Relaxed point defects in CsLaZnTe3 (Cmcm)

Each is one defect in a periodic cell, named by the atoms that it adds and removes. Nearby atoms may have rearranged, and its site needn't be the most stable one. Unless it was free, the lattice is the bulk crystal's, which may come from another functional.

Cs in place of one La atom (Cs9La7Te24Zn8, charge -1, atomic moments summing to 0.6 μB), relaxed in r2SCAN+rVV10:
48
Lattice="-6.8214 8.303 0 -11.369 -8.303 0 2.2738 8.303 12.1382" pbc="T T T"
La -13.645 0.024 0.01
Te -11.339 2.144 0.834
Te -6.838 2.135 0.821
Te -2.491 2.263 0.934
Te -15.691 2.266 0.957
Cs -11.386 -4.053 3.046
Te -13.649 -0.966 3.042
Te -9.089 -1.037 2.963
Te -4.525 -0.943 3.039
Zn -11.37 0.647 3.009
Zn -6.818 0.658 3.01
Cs -9.067 4.32 3.024
Zn -15.924 0.758 3.102
Zn -2.272 0.77 3.094
Cs -13.526 4.315 3.173
Cs -4.667 4.381 3.172
Te -6.841 7.451 3.237
Te -11.313 2.055 5.242
Te -6.863 2.066 5.24
Te -15.862 2.199 5.347
Te -2.344 2.211 5.339
La -9.089 -0.143 5.981
La -13.644 0.004 6.067
La -4.549 0.004 6.067
La -6.831 8.456 6.154
Te -13.576 6.103 6.798
Te -0.058 6.113 6.791
Te -9.056 6.246 6.892
Te -4.607 6.257 6.892
Te -9.08 0.859 8.901
Cs -11.25 3.927 8.96
Cs -2.394 3.996 8.957
Zn -13.645 7.543 9.043
Zn 0 7.553 9.037
Cs -6.854 3.992 9.116
Zn -9.103 7.656 9.121
Zn -4.549 7.67 9.122
Te -11.395 9.258 9.095
Te -2.27 9.281 9.091
Cs -4.535 12.366 9.09
Te -6.831 9.351 9.172
Te -13.415 6.046 11.199
Te -0.237 6.041 11.178
Te -9.082 6.177 11.309
Te -4.58 6.172 11.298
La -6.823 8.309 12.137
La -2.272 8.294 12.126
Cs -4.549 16.602 12.137

La in place of one Te atom (Cs8La9Te23Zn8, charge +1), relaxed in r2SCAN+rVV10:
48
Lattice="-6.8214 8.303 0 -11.369 -8.303 0 2.2738 8.303 12.1382" pbc="T T T"
La -11.367 -8.148 0.066
La -9.092 0.314 0.069
La -4.567 0.634 0.058
Te -9.125 -6.021 0.911
Te -2.155 2.323 0.865
Te -6.909 2.418 0.93
Te -11.392 2.543 1.024
La -4.502 -2.477 1.354
Zn -6.354 0.108 2.777
Zn -2.736 0.113 2.762
Te -13.615 -0.803 2.946
Te -9.255 -0.882 2.96
Te -6.705 7.275 2.966
Zn -15.957 0.695 3.071
Cs -11.459 -3.988 3.241
Zn -11.386 0.8 3.155
Cs -4.421 4.312 3.196
Cs -13.998 4.268 3.537
Cs -8.77 4.193 3.651
Te -2.352 1.793 5.023
Te -6.66 1.777 5.075
Te -11.376 2.152 5.408
Te -4.648 10.341 5.373
La -11.336 8.057 5.94
La -9.056 -0.047 6.028
La -6.875 8.183 6.003
La -2.303 8.271 6.023
Te -13.672 6.06 6.938
Te -4.545 6.136 6.928
Te -0.012 6.182 6.896
Te -9.061 6.042 7.005
Cs -2.279 3.971 8.936
Te -11.375 9.238 8.93
Zn -4.496 7.733 9.016
Zn -0.044 7.771 8.993
Te -2.283 9.366 9.039
Te -9.092 0.949 9.076
Zn -13.648 7.608 9.094
Zn -9.085 7.645 9.128
Te -6.794 9.257 9.061
Cs -4.588 12.406 9.271
Cs -11.323 4.087 9.352
Cs -6.803 4.063 9.366
Te -0.123 6.361 11.311
Te -13.606 6.354 11.406
Te -4.472 6.43 11.396
Te -9.061 6.45 11.466
La -11.401 8.549 12.067

La in place of one Te atom (Cs8La9Te23Zn8, charge +3), loosely relaxed in r2SCAN+rVV10:
48
Lattice="-6.8214 8.303 0 -11.369 -8.303 0 2.2738 8.303 12.1382" pbc="T T T"
La -13.651 -0.101 0.069
La -9.035 -0.087 0.055
Te -9.185 -6.313 0.659
Te -11.352 2.068 0.683
Te -2.347 1.973 0.767
Te -6.643 1.704 1.122
Cs -13.94 4.229 2.318
Cs -8.832 4.174 2.479
Cs -11.367 -3.931 2.785
Zn -11.356 0.643 2.88
Cs -4.505 4.299 2.878
Zn -15.858 0.724 2.975
Zn -1.71 0.984 3.023
Te -9.172 -0.982 3.123
Te -13.63 -0.92 3.105
Te -6.755 7.345 3.092
Zn -6.308 0.048 3.364
Te -15.886 2.268 5.134
Te -11.436 2.323 5.051
La -11.666 5.436 5.053
Te -6.952 2.31 5.163
Te -2.16 2.345 5.168
La -9.156 0.199 6.021
La -2.332 8.403 6.1
La -6.753 8.488 6.052
La -4.619 0.658 6.167
Te -9.295 6.427 6.722
Te -11.37 -1.971 6.777
Te -4.594 6.27 6.769
Te -13.667 6.432 7.023
Cs -6.936 4.093 8.891
Cs -2.246 4.075 8.916
Cs -4.578 12.309 8.943
Zn -4.607 7.601 9.046
Te -9.121 0.95 9.139
Zn -0.002 7.59 9.075
Te -6.872 9.233 9.126
Zn -9.181 7.745 9.184
Te -2.311 9.238 9.169
Te -11.405 9.382 9.245
Cs -11.386 3.946 9.345
Zn -13.645 7.795 9.341
Te -4.584 6.055 11.186
Te -6.822 14.342 11.247
Te -13.661 6.102 11.338
Te -9.087 6.155 11.259
La -2.295 8.086 12.067
La -4.599 16.469 12.126

La in place of one Te atom (Cs8La9Te23Zn8, charge +5), relaxed in r2SCAN+rVV10:
48
Lattice="-6.8214 8.303 0 -11.369 -8.303 0 2.2738 8.303 12.1382" pbc="T T T"
Te -11.212 2.206 0.715
Te -9.191 -6.135 0.761
Te -6.792 1.834 0.843
Te -2.449 1.868 0.836
Cs -11.418 -4.019 3.046
Te -9.352 -1.086 3.033
Te -13.439 -0.571 3.03
Zn -7.697 0.797 3.044
Zn -15.792 0.887 3.037
Zn -1.531 0.869 3.031
Zn -11.249 1.005 3.029
La -4.657 1.992 3.045
Cs -13.645 4.232 3.03
Cs -9.092 4.42 3.044
Cs -4.046 5.143 2.957
Te -6.645 7.333 3.035
Te -6.788 1.829 5.248
Te -2.435 1.868 5.229
Te -11.211 2.199 5.348
Te -4.635 10.465 5.313
La -9.248 -0.229 6.137
La -13.627 0.118 6.083
La -6.702 8.149 6.147
La -11.4 7.853 6.373
Te -4.448 6.09 6.803
Te -13.75 5.971 6.908
Te -9.013 5.994 6.864
Te -0.148 6.075 6.864
Te -11.387 9.157 9.043
Te -9.116 0.814 9.094
Cs -11.367 3.887 9.102
Cs -6.872 3.878 9.128
Cs -2.271 3.886 9.1
Zn 0.027 7.45 9.099
Zn -13.7 7.467 9.125
Zn -9.067 7.451 9.11
Zn -4.595 7.456 9.062
Te -6.834 9.121 9.112
Cs -4.599 12.188 9.083
Te -2.294 9.157 9.156
Te -4.652 5.972 11.285
Te -9.248 6.079 11.347
Te -13.547 6.11 11.383
Te -6.741 14.31 11.356
La -2.313 7.861 11.832
La -6.973 8.074 12.067
La -15.805 8.164 12.063
La -11.356 8.439 12.12

La in place of one Te atom (Cs8La9Te23Zn8, charge -1, atomic moments summing to 0.9 μB), loosely relaxed in r2SCAN+rVV10:
48
Lattice="-6.8214 8.303 0 -11.369 -8.303 0 2.2738 8.303 12.1382" pbc="T T T"
La -11.401 -8.169 0.083
La -9.068 0.254 0.088
Te -2.149 2.357 0.808
Te -9.106 -6.046 0.892
Te -11.397 2.45 0.941
Te -6.914 2.398 0.896
La -4.508 -2.314 1.719
Zn -6.31 0.179 2.816
Zn -2.773 0.216 2.781
Te -13.624 -0.846 2.906
Te -9.259 -0.928 2.989
Zn -15.942 0.669 3.046
Te -6.704 7.277 3
Zn -11.387 0.783 3.082
Cs -11.444 -4.027 3.228
Cs -4.465 4.278 3.166
Cs -13.912 4.268 3.489
Cs -8.828 4.187 3.559
Te -2.359 1.832 5.118
Te -6.672 1.797 5.168
Te -11.376 2.084 5.383
Te -4.607 10.321 5.351
La -11.343 7.868 5.569
La -9.046 -0.062 6.045
La -6.886 8.207 6.03
La -2.286 8.213 5.989
Te -13.694 6.037 6.958
Te -9.042 6.019 6.985
Te -4.547 6.14 6.967
Te -0.01 6.147 6.955
Te -11.368 9.17 8.828
Te -2.285 9.366 8.96
Te -9.101 0.942 9.092
Cs -2.301 3.97 9.104
Zn -13.635 7.607 9.091
Zn -9.101 7.613 9.106
Zn -4.493 7.709 9.099
Zn -0.065 7.722 9.084
Te -6.812 9.256 9.081
Cs -6.793 4.034 9.337
Cs -11.324 4.083 9.321
Cs -4.59 12.401 9.335
Te -13.616 6.342 11.408
Te -0.099 6.326 11.391
Te -9.064 6.391 11.443
Te -4.489 6.379 11.44
La -11.376 8.539 11.981
La -2.284 8.871 12.116

La in place of one Te atom (Cs8La9Te23Zn8, charge -3, atomic moments summing to 0.8 μB), loosely relaxed in r2SCAN+rVV10:
48
Lattice="-6.8214 8.303 0 -11.369 -8.303 0 2.2738 8.303 12.1382" pbc="T T T"
La -13.642 -0.009 0.012
La -6.911 8.168 0.11
La -4.551 -0.445 0.596
Te -9.227 -6.278 0.737
Te -11.387 2.153 0.752
Te -2.352 1.847 0.918
Te -6.644 1.884 0.891
Cs -14.021 4.233 2.578
Cs -8.791 4.15 2.622
Cs -11.457 -4.009 2.869
Zn -15.987 0.682 3.048
Zn -11.415 0.746 3.002
Cs -4.493 4.273 2.967
Te -13.659 -0.852 3.13
Te -9.259 -0.901 3.065
Te -6.712 7.317 3.149
Zn -2.796 0.171 3.257
Zn -6.189 0.305 3.277
La -11.493 5.997 4.199
Te -11.43 2.387 5.146
Te -15.986 2.209 5.236
Te -2.177 2.307 5.196
Te -6.751 2.271 5.297
La -9.044 0.249 5.986
La -13.684 0.214 6.216
Te -9.125 5.905 6.199
La -7.015 8.367 6.234
La -4.323 0.345 6.325
Te -11.346 -1.924 6.769
Te -13.599 6.356 6.793
Te -4.519 6.342 6.888
Zn -9.084 8.077 8.672
Cs -6.997 4.228 8.798
Cs -2.246 3.994 8.916
Cs -4.413 12.444 8.913
Cs -11.32 4.089 8.972
Zn -0.007 7.609 9.115
Zn -13.655 7.768 9.134
Te -9.147 0.949 9.155
Zn -4.429 7.676 9.193
Te -6.477 9.47 9.212
Te -11.698 9.59 9.32
Te -2.181 9.215 9.359
Te -9.094 6.44 10.945
Te -6.798 14.315 11.242
Te -4.606 6.052 11.289
Te -13.618 6.154 11.255
La -6.757 8.332 12.13

La in place of one Te atom (Cs8La9Te23Zn8, charge +2, atomic moments summing to 0.5 μB), relaxed in r2SCAN+rVV10:
48
Lattice="-6.8214 8.303 0 -11.369 -8.303 0 2.2738 8.303 12.1382" pbc="T T T"
La -11.337 -8.145 0.055
La -9.117 0.289 0.062
Te -9.115 -6.035 0.914
Te -2.184 2.295 0.908
Te -6.896 2.383 0.973
Te -11.397 2.5 1.013
La -4.504 -2.585 1.276
Zn -6.3 0.321 2.827
Zn -2.74 0.333 2.816
Te -13.606 -0.839 2.924
Te -9.162 -0.885 2.959
Te -6.805 7.279 2.952
Zn -15.983 0.671 3.056
Cs -11.425 -3.977 3.241
Zn -11.353 0.759 3.156
Cs -4.449 4.354 3.206
Cs -13.978 4.23 3.58
Cs -8.79 4.169 3.7
Te -6.628 1.796 5.119
Te -2.37 1.824 5.073
Te -11.375 2.105 5.404
Te -4.655 10.301 5.359
La -9.046 -0.064 6.033
La -11.332 8.05 6.031
La -6.883 8.161 6.008
La -2.311 8.22 5.97
Te -4.557 6.114 6.935
Te -0.006 6.174 6.891
Te -9.059 6.029 7.024
Te -13.668 6.051 6.953
Cs -2.273 3.951 8.901
Zn -0.047 7.802 8.949
Te -2.292 9.405 8.934
Zn -4.5 7.744 8.986
Te -11.375 9.239 8.967
Te -9.092 0.955 9.075
Zn -13.656 7.6 9.108
Zn -9.083 7.631 9.147
Te -6.794 9.247 9.064
Cs -11.313 4.089 9.342
Cs -4.623 12.425 9.258
Cs -6.792 4.056 9.382
Te -0.145 6.429 11.309
Te -13.623 6.324 11.41
Te -4.45 6.459 11.402
Te -9.059 6.42 11.477
La -2.301 9.007 12.021
La -11.409 8.508 12.072

La in place of one Te atom (Cs8La9Te23Zn8, charge +4, atomic moments summing to 0.3 μB), relaxed in r2SCAN+rVV10:
48
Lattice="-6.8214 8.303 0 -11.369 -8.303 0 2.2738 8.303 12.1382" pbc="T T T"
Te -11.226 2.213 0.724
Te -9.166 -6.113 0.762
Te -2.42 1.898 0.835
Te -6.809 1.871 0.857
Cs -4.097 5.055 2.835
Te -9.4 -1.086 3.034
Te -13.471 -0.598 3.032
Zn -7.676 0.748 3.046
Zn -1.628 0.754 3.04
Zn -15.785 0.885 3.036
Zn -11.295 0.985 3.033
Cs -13.625 4.3 3.034
Te -6.61 7.344 3.036
Cs -11.45 -4.055 3.055
La -4.648 1.79 3.069
Cs -9.085 4.442 3.05
Te -2.402 1.91 5.244
Te -6.816 1.855 5.253
Te -15.983 2.181 5.312
Te -11.232 2.206 5.344
La -9.24 -0.205 6.125
La -13.63 0.125 6.109
La -6.707 8.182 6.134
La -11.382 7.816 6.245
Te -4.458 6.115 6.822
Te -13.756 5.979 6.894
Te -8.98 5.992 6.861
Te -0.137 6.088 6.879
Te -11.372 9.143 8.977
Te -9.114 0.823 9.091
Cs -11.378 3.894 9.103
Cs -6.849 3.874 9.121
Cs -2.28 3.897 9.105
Zn -13.671 7.499 9.089
Zn -9.078 7.459 9.093
Zn -4.581 7.475 9.088
Zn 0.015 7.46 9.12
Te -6.837 9.131 9.115
Cs -4.577 12.184 9.097
Te -2.285 9.135 9.222
Te -4.659 5.977 11.3
Te -9.234 6.099 11.343
Te -13.552 6.151 11.351
Te -6.711 14.309 11.362
La -2.297 7.827 11.965
La -6.956 8.101 12.082
La -15.812 8.203 12.076
La -11.349 8.457 12.096

La in place of one Te atom (Cs8La9Te23Zn8, charge -2, atomic moments summing to 0.4 μB), relaxed in r2SCAN+rVV10:
48
Lattice="-6.8214 8.303 0 -11.369 -8.303 0 2.2738 8.303 12.1382" pbc="T T T"
La -13.647 -0.013 0.029
La -6.903 8.158 0.109
La -4.531 -0.406 0.512
Te -9.217 -6.282 0.721
Te -11.393 2.171 0.756
Te -2.355 1.833 0.931
Te -6.634 1.841 0.976
Cs -14.039 4.249 2.546
Cs -8.759 4.164 2.628
Cs -11.473 -4.016 2.826
Cs -4.469 4.274 2.935
Zn -15.984 0.674 3.036
Zn -11.418 0.744 2.989
Te -9.265 -0.897 3.068
Te -13.652 -0.841 3.129
Te -6.712 7.311 3.156
Zn -2.783 0.054 3.254
Zn -6.205 0.179 3.311
La -11.463 5.864 4.309
Te -11.421 2.424 5.115
Te -15.986 2.225 5.212
Te -2.176 2.296 5.169
Te -6.772 2.303 5.257
La -9.049 0.257 5.991
La -13.691 0.224 6.215
Te -9.153 5.982 6.23
La -6.981 8.393 6.206
La -4.383 0.453 6.304
Te -11.349 -1.902 6.783
Te -13.564 6.399 6.795
Te -4.531 6.352 6.881
Zn -9.121 8.03 8.67
Cs -6.968 4.207 8.832
Cs -2.244 4.031 8.909
Cs -4.415 12.446 8.887
Cs -11.334 4.072 9.025
Zn -0.013 7.62 9.13
Te -9.138 0.948 9.163
Zn -4.444 7.696 9.174
Zn -13.65 7.781 9.152
Te -6.532 9.453 9.2
Te -11.647 9.57 9.307
Te -2.193 9.225 9.37
Te -9.102 6.451 10.965
Te -6.796 14.306 11.248
Te -4.595 6.078 11.283
Te -13.605 6.155 11.254
La -6.758 8.326 12.136

La in place of one Cs atom (Cs7La9Te24Zn8, charge +2), relaxed in r2SCAN+rVV10:
48
Lattice="-6.8214 8.303 0 -11.369 -8.303 0 2.2738 8.303 12.1382" pbc="T T T"
La -9.104 0.019 0.024
Te -11.386 2.153 0.809
Te -6.839 2.168 0.825
Te -9.095 -6.137 0.863
Te -2.218 2.225 0.855
La -11.334 -5.455 3.029
Te -13.515 -1.042 3.027
Te -9.154 -1.016 3.03
Te -4.606 -0.91 3.032
Zn -15.597 0.605 3.028
Zn -11.317 0.72 3.027
Zn -6.927 0.712 3.032
Zn -2.537 0.706 3.031
Cs -13.593 4.345 3.023
Cs -9.083 4.378 3.022
Cs -4.648 4.412 3.027
Te -6.826 7.672 3.033
Te -15.915 2.167 5.187
Te -11.38 2.151 5.247
Te -6.836 2.163 5.242
Te -2.219 2.227 5.208
La -9.103 0.022 6.029
La -13.564 -0.028 6.084
La -4.606 0.043 6.088
La -6.809 8.213 6.185
Te -9.135 6.22 6.84
Te -13.644 6.216 6.854
Te -4.51 6.188 6.884
Te 0.019 6.176 6.894
Cs -11.366 4.046 9.023
Te -9.095 0.98 9.083
Cs -6.814 4.055 9.055
Zn -13.632 7.638 9.077
Zn -9.099 7.619 9.101
Zn -4.53 7.635 9.116
Zn -0.009 7.628 9.097
Te -11.364 9.287 9.103
Te -6.813 9.277 9.109
Te -2.27 9.301 9.086
Cs -4.544 12.356 9.142
Cs -2.271 4.039 9.173
Te -13.607 6.188 11.311
Te -9.075 6.163 11.299
Te -4.542 6.206 11.336
Te -0.038 6.22 11.352
La -15.904 8.211 12.013
La -11.287 8.272 12.109
La -2.334 8.348 12.106

La in place of one Cs atom (Cs7La9Te24Zn8, charge +1, atomic moments summing to 0.5 μB), relaxed in r2SCAN+rVV10:
48
Lattice="-6.8214 8.303 0 -11.369 -8.303 0 2.2738 8.303 12.1382" pbc="T T T"
La -9.106 0.013 0.032
Te -11.375 2.135 0.802
Te -6.85 2.138 0.812
Te -15.789 2.172 0.844
Te -2.357 2.232 0.831
La -11.344 -5.586 2.87
Te -13.494 -1.061 3.031
Te -9.146 -1.01 3.043
Te -4.615 -0.936 3.036
Zn -15.563 0.599 3.025
Zn -11.313 0.714 3.024
Zn -6.936 0.704 3.029
Zn -2.572 0.705 3.03
Cs -13.592 4.344 3.034
Cs -9.077 4.376 2.996
Cs -4.653 4.413 3.02
Te -6.824 7.628 3.033
Te -15.911 2.148 5.188
Te -11.366 2.155 5.24
Te -6.843 2.161 5.238
Te -2.237 2.214 5.215
La -13.573 -0.013 6.076
La -9.1 0.021 6.059
La -4.587 0.057 6.088
La -6.814 8.242 6.172
Te -9.134 6.211 6.849
Te -13.632 6.223 6.859
Te -4.513 6.194 6.886
Te 0.012 6.191 6.899
Te -9.09 0.997 9.082
Cs -11.376 4.049 9.057
Cs -6.817 4.047 9.064
Zn -13.652 7.645 9.096
Zn -9.092 7.627 9.099
Zn -4.544 7.648 9.113
Zn 0.018 7.632 9.116
Te -11.36 9.283 9.11
Te -6.816 9.292 9.125
Te -2.271 9.291 9.087
Cs -4.544 12.366 9.148
Cs -2.261 4.053 9.172
Te -13.641 6.215 11.327
Te -9.066 6.166 11.293
Te -4.559 6.198 11.322
Te 0.008 6.238 11.367
La -9.079 0.08 12.103
La -11.323 8.255 12.115
La -2.305 8.318 12.102

La in place of one Zn atom (Cs8La9Te24Zn7, charge +1), loosely relaxed in r2SCAN+rVV10:
48
Lattice="-6.8214 8.303 0 -11.369 -8.303 0 2.2738 8.303 12.1382" pbc="T T T"
La -4.497 -0.019 0.004
La -0.038 -0.025 0.001
Te -11.344 2.22 0.533
Te -9.166 -6.141 0.79
Te -6.754 2.141 0.787
Te -2.267 2.133 0.807
Cs -11.409 -3.978 3.027
Te -14.029 -0.99 3.033
Te -8.706 -1.039 3.033
Te -4.466 -0.981 3.033
La -11.355 0.491 3.026
Zn -6.616 0.747 3.03
Zn -2.268 0.699 3.034
Zn -16.126 0.776 3.032
Cs -13.575 4.197 3.023
Cs -4.596 4.212 3.035
Cs -9.039 4.27 3.036
Te -6.884 7.338 3.034
Te -6.751 2.128 5.279
Te -2.273 2.135 5.258
Te -15.985 2.17 5.27
Te -11.352 2.214 5.526
La -11.317 8.273 6.059
La -6.861 8.294 6.062
La -8.952 -0.015 6.167
La -2.41 8.327 6.158
Te -11.386 -2.034 6.73
Te -13.588 6.141 6.896
Te -4.585 6.164 6.879
Te -9.086 6.161 6.97
Cs -2.252 4.018 9.003
Zn -0.005 7.623 9.03
Cs -4.568 12.333 9.013
Te -9.08 0.959 9.118
Zn -13.64 7.592 9.101
Zn -4.544 7.592 9.1
Te -11.38 9.271 9.075
Te -6.803 9.266 9.084
Te -2.288 9.269 9.117
Cs -11.336 4.014 9.196
Cs -6.837 4.036 9.196
Zn -9.092 7.63 9.162
Te 0.005 6.159 11.228
Te -4.487 6.146 11.312
Te -13.675 6.152 11.312
Te -9.1 6.269 11.463
La -11.501 8.32 12.038
La -6.676 8.298 12.038

Zn in place of one Te atom (Cs8La8Te23Zn9, charge +2), loosely relaxed in r2SCAN+rVV10:
48
Lattice="-6.8214 8.303 0 -11.369 -8.303 0 2.2738 8.303 12.1382" pbc="T T T"
La -4.76 -0.171 0.046
La -9.151 -0.107 0.015
La -6.614 8.075 0.055
Te -2.264 1.899 0.569
Te -15.868 1.991 0.765
Te -6.879 2.04 0.774
Te -11.389 2.051 0.768
Cs -11.351 -4.113 2.734
Zn -2.252 0.529 2.931
Cs -13.662 4.247 2.924
Cs -4.515 4.205 2.857
Zn -15.882 0.635 3.02
Zn -11.37 0.672 3.015
Zn -6.861 0.657 3.023
Cs -9.112 4.247 2.957
Te -13.602 -1.018 3.082
Te -9.134 -0.996 3.103
Te -4.571 -1.011 3.051
Te -6.786 7.254 3.064
Te -2.233 2.1 5.057
Te -15.921 2.153 5.208
Te -11.375 2.155 5.221
Te -6.787 2.163 5.207
La -13.678 0.118 6.017
La -9.041 0.162 6.039
La -4.505 0.029 6.064
La -6.807 8.311 6.073
Te -13.72 6.24 6.783
Te -9.064 6.2 6.784
Te -4.452 6.213 6.843
Zn -0.049 7.146 8.118
Cs -11.352 4.053 8.849
Cs -6.789 4.006 8.95
Cs -4.584 12.321 8.918
Te -9.021 0.984 9.144
Cs -2.33 3.922 9.078
Zn -13.564 7.494 9.09
Zn -9.083 7.549 9.062
Zn -4.611 7.533 9.113
Te -11.372 9.182 9.116
Te -6.825 9.212 9.12
Te -2.339 9.313 9.124
Zn 0.002 8.836 10.302
Te -0.015 6.269 11.028
Te -13.571 5.979 11.245
Te -9.083 6.048 11.241
Te -4.635 6.033 11.284
La -11.323 8.161 12.131

Zn in place of one Te atom (Cs8La8Te23Zn9, charge +4), loosely relaxed in r2SCAN+rVV10:
48
Lattice="-6.8214 8.303 0 -11.369 -8.303 0 2.2738 8.303 12.1382" pbc="T T T"
La -4.684 -0.326 0.06
La -6.663 7.971 0.086
Te -15.972 1.953 0.621
Te -6.77 1.937 0.674
Te -11.359 2.047 0.697
Te -2.286 1.93 0.804
Cs -11.373 -4.015 2.644
Cs -13.696 4.22 2.755
Cs -4.519 4.252 2.813
Zn -15.969 0.689 2.926
Zn -11.371 0.705 2.947
Cs -9.055 4.181 2.871
Te -13.649 -0.948 3.048
Zn -6.768 0.623 2.954
Te -4.558 -1.115 3.057
Te -9.106 -0.973 3.068
Zn -2.263 0.369 3.109
Te -6.784 7.226 3.092
Te -2.287 2.136 5.037
Te -6.709 2.209 5.1
Te -16.009 2.288 5.071
Te -11.39 2.193 5.167
La -13.818 0.33 5.855
La -8.962 0.322 5.867
La -4.517 0.015 6.031
La -6.835 8.403 6.057
Te -9.03 6.226 6.712
Te -13.842 6.305 6.792
Te -4.439 6.307 6.788
Cs -11.355 4.199 8.582
Cs -6.876 3.892 8.912
Cs -2.352 3.963 8.977
Zn -9.087 7.519 9.02
Te -9.219 0.733 9.108
Zn -13.377 7.414 9.101
Zn -4.982 7.352 9.082
Te -2.022 8.944 9.068
Te -11.35 9.182 9.071
Te -6.884 9.235 9.117
Cs -4.367 12.07 9.15
Zn 0.102 7.378 9.438
Zn -11.349 1.478 10.491
Te -9.112 6.023 11.184
Te -4.657 5.975 11.247
Te -13.52 5.973 11.261
Te -6.789 14.13 11.385
La -11.307 8.192 12.089
La -6.88 8.164 12.116

Zn in place of one Te atom (Cs8La8Te23Zn9, charge -2), relaxed in r2SCAN+rVV10:
48
Lattice="-6.8214 8.303 0 -11.369 -8.303 0 2.2738 8.303 12.1382" pbc="T T T"
La -9.083 0.031 0.039
La -0.045 0.035 0.039
La -4.559 -0.02 0.379
Te -9.091 -6.171 0.798
Te -11.403 2.142 0.804
Te -6.864 2.169 0.776
Te -2.257 2.187 0.769
Cs -11.393 -4.021 3.033
Zn -4.533 -1.219 3.033
Te -13.663 -0.914 3.035
Te -9.185 -0.941 3.039
Zn -6.393 0.634 3.033
Zn -2.696 0.645 3.033
Zn -15.935 0.669 3.036
Zn -11.389 0.669 3.032
Cs -13.704 4.313 3.035
Cs -9.047 4.28 3.031
Cs -4.564 4.281 3.035
Te -6.772 7.366 3.032
Te -15.912 2.133 5.275
Te -11.403 2.135 5.265
Te -6.855 2.167 5.294
Te -2.256 2.174 5.301
La -4.559 -0.023 5.688
La -9.083 0.031 6.031
La -6.867 8.334 6.028
La -2.282 8.334 6.151
Te -13.657 6.179 6.83
Te -9.13 6.187 6.804
Te -4.567 6.22 6.906
Te -0.007 6.204 6.91
Te -11.384 9.201 8.935
Cs -6.827 4.016 9.048
Zn -9.125 7.604 9.036
Te -9.106 0.937 9.104
Cs -11.394 4.012 9.097
Cs -2.302 4.013 9.126
Zn -13.637 7.602 9.054
Te -6.84 9.238 9.1
Zn -4.55 7.609 9.17
Zn -0.027 7.612 9.158
Cs -4.554 12.316 9.155
Te -2.289 9.203 9.267
Te -13.658 6.213 11.316
Te -9.094 6.201 11.291
Te -4.551 6.179 11.396
Te -6.842 14.49 11.382
La -11.371 8.335 12.056

Zn in place of one Te atom (Cs8La8Te23Zn9, charge -4, atomic moments summing to 0.7 μB), loosely relaxed in r2SCAN+rVV10:
48
Lattice="-6.8214 8.303 0 -11.369 -8.303 0 2.2738 8.303 12.1382" pbc="T T T"
La -9.055 -0.091 0.117
La -13.667 -0.049 0.116
Te -9.098 -6.163 0.81
Te -6.837 2.119 0.792
Te -2.295 2.161 0.815
Te -11.34 1.79 1.17
Cs -11.352 -3.909 3.012
Te -8.694 -1.182 3.01
Te -13.977 -1.111 3.027
Te -4.471 -0.927 3.008
Zn -6.758 0.648 3.01
Zn -15.989 0.656 3.016
Zn -2.271 0.696 3.032
Cs -4.677 4.2 3.05
Te -6.909 7.362 3.01
Cs -13.467 4.116 3.193
Cs -9.156 4.209 3.159
Zn -11.329 0.212 3.611
Te -15.909 2.14 5.21
Te -6.859 2.105 5.23
Te -2.275 2.163 5.242
Te -11.328 2.59 5.854
La -9.389 0.014 6.005
La -13.341 0.074 6.004
La -4.603 0.029 6.099
La -6.77 8.356 6.077
Zn -11.405 -2.228 6.353
Te -9.1 6.241 6.908
Te -13.662 6.258 6.911
Te -4.528 6.266 6.862
Zn 0.013 7.477 8.514
Cs -4.633 12.438 8.835
Cs -2.204 4.126 8.852
Cs -6.766 4.082 9.002
Te -8.938 1.07 9.1
Zn -13.649 7.701 9.108
Zn -9.085 7.657 9.136
Zn -4.538 7.677 9.098
Te -2.469 9.381 9.095
Cs -11.406 3.993 9.22
Te -11.307 9.294 9.177
Te -6.853 9.272 9.174
Te 0.006 6.304 11.102
Te -4.496 6.138 11.276
Te -13.686 6.187 11.311
Te -9.076 6.156 11.333
La -9.111 0.046 12.031
La -2.262 8.316 12.025

Zn in place of one Te atom (Cs8La8Te23Zn9, charge +3, atomic moments summing to 0.5 μB), relaxed in r2SCAN+rVV10:
48
Lattice="-6.8214 8.303 0 -11.369 -8.303 0 2.2738 8.303 12.1382" pbc="T T T"
La -17.95 -0.218 0.074
La -4.793 -0.2 0.071
Te -15.867 2.005 0.725
Te -6.866 2.036 0.733
Te -2.28 1.952 0.674
Te -11.374 2.056 0.757
Cs -11.345 -4.089 2.724
Cs -13.663 4.231 2.924
Cs -4.526 4.218 2.873
Te -4.568 -1.045 3.044
Zn -2.259 0.486 2.974
Zn -15.891 0.625 2.98
Zn -11.37 0.673 2.995
Zn -6.832 0.657 2.99
Cs -9.105 4.224 2.966
Te -13.609 -1.018 3.057
Te -9.117 -0.99 3.068
Te -6.792 7.238 3.051
Te -2.25 2.087 5.062
Te -11.381 2.126 5.228
Te -15.947 2.151 5.161
Te -6.756 2.159 5.177
La -13.741 0.148 5.956
La -8.991 0.187 5.963
La -11.329 8.3 6.051
La -6.826 8.298 6.065
Te -13.745 6.226 6.791
Te -9.073 6.174 6.768
Te -4.455 6.201 6.82
Zn 0.002 7.461 8.45
Cs -11.356 4.076 8.824
Cs -6.815 3.959 8.939
Zn -9.073 7.515 9.049
Cs -4.527 12.255 9.009
Te -9.116 0.927 9.095
Cs -2.334 3.921 9.059
Zn -13.503 7.451 9.093
Zn -4.713 7.463 9.096
Te -11.362 9.161 9.094
Te -6.83 9.21 9.105
Te -2.252 9.215 9.082
Zn 0 9.048 10.511
Te -0.008 6.32 10.96
Te -9.087 6.033 11.235
Te -13.555 5.988 11.267
Te -4.649 6.011 11.279
La -11.296 8.172 12.114
La -6.89 8.189 12.121
